Relaxed structures from a DFT study of gaseous SiCl2(OSiH3); name: dichloro(siloxo)silicon

They can include metastable forms and fragments. An ion may have rearranged or come apart. Learned potentials proposed many of the starting structures.

The neutral form of SiCl2(OSiH3) (2 Cl, 3 H, 1 O and 2 Si atoms, doublet), relaxed in ωB97X-D3(BJ):
8
pbc="F F F"
Si -1.645 -0.3 -0.624
Cl -2.661 -1.89 0.167
Cl -2.099 1.39 0.457
Si 1.317 0.186 0.017
O -0.056 -0.58 -0.51
H 1.289 0.278 1.494
H 2.468 -0.627 -0.429
H 1.386 1.542 -0.572

The cation of SiCl2(OSiH3) (2 Cl, 3 H, 1 O and 2 Si atoms, charge +1, singlet), relaxed in ωB97X-D3(BJ):
8
pbc="F F F"
Si -1.548 -0.722 0.08
Cl -2.037 -2.176 -1.122
Cl -2.867 -0.113 1.378
Si 1.403 0.654 -0.073
O -0.157 -0.075 0.009
H 1.739 0.967 1.323
H 2.265 -0.372 -0.676
H 1.201 1.838 -0.92

The anion of SiCl2(OSiH3) (2 Cl, 3 H, 1 O and 2 Si atoms, charge -1, singlet), relaxed in ωB97X-D3(BJ):
8
pbc="F F F"
Si -1.434 -0.773 -1.202
Cl -1.796 -2.011 0.611
Cl -2.149 1.154 -0.314
Si 1.048 0.334 0.193
O 0.219 -0.489 -0.94
H 0.474 0.25 1.558
H 2.429 -0.236 0.255
H 1.209 1.771 -0.162
